Relaxed structures from a DFT study of interstitial F in amorphous Ga2O3

They can include metastable forms and reference structures, such as a clean host or a free molecule. Learned potentials proposed many of the starting structures, and made any amorphous part.

A periodic cell (FGa72O108, charge -1), relaxed in r2SCAN:
181
Lattice="12.8193 0 0 0 12.8193 0 0 0 12.8193" pbc="T T T"
O 3.84 7.945 0.134
Ga 8.339 9.365 0.093
O 12.079 9.684 0.101
O 10.591 2.288 0.276
Ga 11.421 3.91 0.301
O 2.773 12.624 0.287
O 8.077 3.808 0.524
Ga 6.496 1.756 0.629
O 1.77 9.813 0.612
O 5.747 0.07 0.677
Ga 1.627 1.171 0.725
O 8.178 11.129 0.704
Ga 1.627 4.617 0.836
O 10.514 12.236 0.86
Ga 4.808 6.529 1.046
O 0.486 7.328 0.998
Ga 3.184 10.986 1.073
O 8.752 8.126 1.309
O 0.107 0.345 1.435
O 2.004 2.854 1.443
O 6.617 5.59 1.418
Ga 11.475 6.854 1.351
Ga 11.193 1.112 1.578
O 11.01 5.109 1.685
Ga 0.235 9.134 1.801
O 5.84 7.996 1.867
Ga 7.482 7.113 2.014
O 4.825 10.749 2.074
Ga 9.109 11.984 2.157
O 6.578 2.303 2.35
Ga 7.329 4.008 2.3
O 3.683 5.869 2.274
O 12.056 2.816 2.441
O 1.048 5.018 2.583
O 11.484 8.212 2.553
Ga 5.584 12.421 2.573
O 12.435 10.566 2.847
O 9.865 0.781 2.942
O 4.341 1.044 2.886
O 2.381 11.384 2.883
O 1.603 8.424 3.039
Ga 0.531 12.177 3.022
Ga 1.062 3.009 3.064
Ga 5.422 9.321 3.075
O 7.361 12.198 3.068
O 8.894 3.937 3.304
Ga 10.813 3.946 3.336
O 1.628 1.037 3.443
Ga 1.557 6.597 3.483
O 9.494 10.737 3.501
Ga 5.11 2.61 3.604
O 5.969 4.337 3.717
O 7.963 6.649 3.735
Ga 10.938 9.546 3.747
Ga 4.369 5.407 3.936
Ga 3.189 0.042 4.045
O 7.001 9.42 4.074
Ga 2.36 9.747 4.05
O 3.585 3.647 4.225
O 4.091 9.069 4.305
Ga 7.884 11.027 4.481
O 4.865 12.056 4.529
O 12.438 0.048 4.554
Ga 8.656 5.182 4.644
O 10.535 5.366 4.665
Ga 9.738 1.233 4.754
O 2.868 6.294 4.755
O 10.957 2.675 4.856
O 1.014 3.113 4.926
Ga 8.102 8.103 4.859
O 9.927 8.268 4.878
F 5.411 6.718 4.958
O 0.397 6.862 5.091
O 1.619 10.845 5.227
Ga 0.845 1.235 5.312
O 5.707 2.033 5.303
O 11.627 10.014 5.467
Ga 5.846 0.258 5.709
O 8.426 2.084 5.743
O 2.523 0.562 5.795
Ga 2.609 3.637 5.776
Ga 11.629 6.317 5.8
Ga 11.773 11.794 5.891
O 7.435 12.196 5.855
O 10.093 12.593 5.937
O 7.6 4.91 6.08
Ga 4.309 8.529 6.083
Ga 6.526 3.371 6.269
Ga 1.856 6.823 6.347
O 8.598 9.992 6.298
Ga 11.59 3.173 6.49
O 7.412 7.619 6.514
O 2.485 8.595 6.457
Ga 10.374 9.172 6.575
O 12.319 4.816 6.757
O 5.499 9.804 6.761
O 12.812 1.826 6.936
Ga 6.271 6.117 6.936
O 5.171 4.533 6.984
O 2.304 5.038 6.988
Ga 1.577 10.466 6.982
O 10.865 7.397 7.165
Ga 8.803 11.748 7.231
O 3.213 2.652 7.257
O 0.169 11.867 7.28
O 4.981 0.196 7.396
O 4.793 7.276 7.385
Ga 7.208 9.262 7.413
Ga 3.18 0.794 7.515
Ga 8.806 2.089 7.528
O 10.335 3.082 7.881
O 3.107 11.193 7.877
Ga 5.183 11.25 7.882
O 7.202 2.858 7.966
O 10.444 10.533 7.96
O 0.896 6.854 8.1
O 8.915 0.432 8.342
Ga 3.609 4.194 8.319
Ga 0.595 5.026 8.305
O 7.179 11.081 8.3
O 0.653 9.784 8.501
Ga 0.19 1.185 8.647
O 6.709 5.814 8.828
Ga 12.045 11.031 8.834
Ga 10.882 6.804 8.922
O 1.991 0.775 9.026
Ga 4.259 7.372 9.127
O 11.688 0.059 9.218
O 7.528 8.76 9.19
O 1.713 4.009 9.329
Ga 6.644 3.997 9.287
O 11.733 5.194 9.312
Ga 0.913 8.179 9.378
O 2.872 8.537 9.384
O 3.627 5.715 9.538
Ga 3.115 10.328 9.526
O 4.892 3.364 9.57
O 4.968 10.568 9.626
Ga 10.896 3.555 9.706
Ga 10.041 0.534 9.799
O 12.46 2.556 9.838
O 9.303 6.654 9.813
O 11.814 8.076 9.873
Ga 7.298 7.116 10.044
Ga 6.86 10.32 10.06
O 9.686 2.238 10.32
O 5.415 7.768 10.472
O 2.044 11.215 10.73
O 7.571 3.87 10.838
O 12.139 10.842 10.785
Ga 2.353 0.205 10.871
O 4.19 0.623 10.886
Ga 1.107 3.155 10.905
O 6.745 11.966 11.002
Ga 4.467 2.453 11.116
O 9.621 12.157 11.083
Ga 3.554 5.178 11.284
O 1.13 8.428 11.256
Ga 9.481 6.017 11.537
O 2.953 3.436 11.559
O 10.292 4.358 11.583
Ga 11.29 8.547 11.571
O 1.246 1.404 11.698
O 9.76 9.602 11.744
O 7.698 6.432 11.79
O 6.859 9.378 11.806
Ga 0.815 10.212 11.793
Ga 5.061 8.892 11.936
Ga 5.126 12.153 11.913
Ga 8.983 2.81 11.99
Ga 8.13 12.345 12.134
O 5.068 5.569 12.233
Ga 10.834 11.159 12.179
Ga 6.763 4.749 12.325
O 4.275 10.561 12.256
O 0.288 4.055 12.414
O 10.81 6.978 12.429
O 5.571 2.939 12.456
O 2.296 5.858 12.462
O 8.044 1.27 12.581
Ga 1.98 7.697 12.748

A periodic cell (FGa72O108, charge -1), relaxed in HSE06:
181
Lattice="12.8193 0 0 0 12.8193 0 0 0 12.8193" pbc="T T T"
O 3.844 7.935 0.123
Ga 8.332 9.383 0.088
O 12.086 9.682 0.089
O 10.583 2.303 0.285
Ga 11.412 3.92 0.292
O 2.767 12.622 0.302
O 8.066 3.81 0.513
Ga 6.496 1.761 0.623
O 1.77 9.816 0.616
O 5.744 0.078 0.676
Ga 1.621 1.167 0.718
O 8.187 11.147 0.691
Ga 1.615 4.613 0.838
O 10.52 12.241 0.852
O 0.483 7.336 0.99
Ga 4.811 6.528 1.051
Ga 3.18 10.988 1.078
Ga 11.478 6.859 1.346
O 8.72 8.145 1.302
O 0.103 0.361 1.448
O 1.983 2.85 1.44
O 6.628 5.607 1.411
Ga 11.188 1.118 1.575
O 11.027 5.114 1.682
Ga 0.234 9.135 1.798
O 5.821 7.996 1.893
Ga 7.469 7.13 2.024
O 4.815 10.755 2.089
Ga 9.116 11.985 2.15
O 6.584 2.309 2.339
Ga 7.327 4.015 2.288
O 3.689 5.87 2.274
O 12.045 2.821 2.453
O 11.478 8.22 2.541
O 1.053 5.019 2.582
Ga 5.586 12.426 2.568
O 12.438 10.566 2.841
O 9.876 0.773 2.943
O 4.355 1.052 2.895
O 2.378 11.384 2.899
O 1.593 8.417 3.046
Ga 0.531 12.176 3.022
Ga 1.044 3.001 3.059
Ga 5.409 9.327 3.091
O 7.362 12.197 3.056
O 8.893 3.962 3.292
Ga 10.805 3.953 3.338
O 1.631 1.034 3.443
Ga 1.551 6.591 3.493
O 9.487 10.736 3.49
Ga 5.129 2.614 3.609
O 5.969 4.339 3.689
O 7.963 6.666 3.739
Ga 10.931 9.546 3.741
Ga 4.367 5.403 3.929
Ga 3.196 0.05 4.037
O 6.993 9.43 4.082
Ga 2.351 9.742 4.052
O 3.613 3.649 4.249
O 4.082 9.073 4.323
Ga 7.881 11.034 4.466
O 4.872 12.072 4.524
O 12.453 0.041 4.561
Ga 8.647 5.193 4.637
O 10.527 5.364 4.676
Ga 9.754 1.225 4.755
O 2.857 6.278 4.755
O 10.957 2.678 4.859
O 1.031 3.104 4.919
Ga 8.094 8.116 4.866
O 9.915 8.281 4.878
F 5.401 6.691 4.963
O 0.392 6.846 5.099
O 1.6 10.813 5.239
Ga 0.857 1.231 5.308
O 5.733 2.036 5.306
O 11.614 10.014 5.457
Ga 5.853 0.259 5.708
O 8.445 2.068 5.742
O 2.528 0.553 5.791
Ga 2.611 3.65 5.776
Ga 11.63 6.3 5.812
O 7.437 12.187 5.848
Ga 11.781 11.784 5.888
O 10.102 12.582 5.93
O 7.588 4.91 6.066
Ga 4.298 8.539 6.105
Ga 6.52 3.377 6.285
Ga 1.852 6.814 6.348
O 8.597 9.988 6.313
Ga 11.596 3.16 6.491
O 7.401 7.626 6.513
O 2.482 8.576 6.473
Ga 10.373 9.171 6.569
O 12.323 4.801 6.763
O 5.493 9.805 6.774
O 0 1.817 6.93
Ga 6.27 6.12 6.94
O 5.178 4.531 7.01
O 2.308 5.04 6.994
Ga 1.576 10.46 6.993
O 10.868 7.395 7.164
Ga 8.806 11.744 7.221
O 3.207 2.659 7.255
O 0.164 11.852 7.284
O 4.972 0.188 7.386
O 4.798 7.28 7.393
Ga 7.203 9.267 7.416
Ga 3.184 0.807 7.503
Ga 8.812 2.082 7.52
O 10.344 3.064 7.878
O 3.107 11.171 7.88
Ga 5.178 11.25 7.89
O 7.217 2.863 7.965
O 10.453 10.526 7.956
O 0.893 6.85 8.108
O 8.928 0.427 8.332
Ga 3.607 4.193 8.327
Ga 0.592 5.027 8.312
O 7.17 11.083 8.301
O 0.656 9.783 8.514
Ga 0.194 1.18 8.64
O 6.721 5.813 8.826
Ga 12.044 11.028 8.835
Ga 10.886 6.811 8.923
O 1.996 0.765 9.013
Ga 4.258 7.363 9.131
O 11.695 0.058 9.217
O 7.517 8.766 9.19
O 1.711 4.019 9.335
Ga 6.64 3.997 9.281
O 11.721 5.19 9.302
Ga 0.917 8.177 9.381
O 2.875 8.53 9.385
Ga 3.11 10.318 9.527
O 4.895 3.353 9.565
O 3.64 5.706 9.551
O 4.96 10.574 9.632
Ga 10.904 3.546 9.696
Ga 10.048 0.535 9.791
O 12.473 2.557 9.825
O 9.31 6.673 9.813
O 11.824 8.064 9.891
Ga 7.297 7.12 10.037
Ga 6.847 10.321 10.058
O 9.704 2.236 10.324
O 5.415 7.772 10.469
O 2.054 11.212 10.737
O 7.565 3.866 10.831
O 12.146 10.851 10.788
Ga 2.355 0.202 10.858
O 4.186 0.622 10.899
Ga 1.11 3.154 10.905
O 6.743 11.96 11.008
Ga 4.469 2.45 11.113
O 9.627 12.168 11.08
Ga 3.554 5.174 11.296
O 1.15 8.431 11.255
Ga 9.48 6.021 11.527
O 2.957 3.433 11.551
O 10.288 4.364 11.58
Ga 11.281 8.55 11.576
O 1.258 1.4 11.69
O 7.698 6.423 11.769
O 6.853 9.381 11.803
O 9.764 9.614 11.751
Ga 0.819 10.205 11.791
Ga 5.058 8.892 11.932
Ga 5.127 12.152 11.919
Ga 8.977 2.816 11.982
Ga 8.134 12.357 12.121
O 5.066 5.561 12.242
Ga 10.837 11.165 12.172
Ga 6.764 4.753 12.316
O 4.284 10.562 12.27
O 5.572 2.934 12.446
O 0.283 4.048 12.412
O 10.792 6.987 12.434
O 2.293 5.85 12.471
O 8.037 1.277 12.565
Ga 1.981 7.692 12.748
